Relaxed crystal structures

Ce2Pd6Zn11 (R-3m), relaxed in PBE:
{"group": "R-3m", "cell": {"a": 9.226, "c": 12.848}, "sites": [["Ce", "6c", 0, 0, 0.3624], ["Zn", "9d", 0.5, 0, 0.5], ["Zn", "6c", 0, 0, 0.1048], ["Zn", "18f", 0.3008, 0, 0], ["Pd", "18h", 0.5063, 0.4937, 0.1504]]}
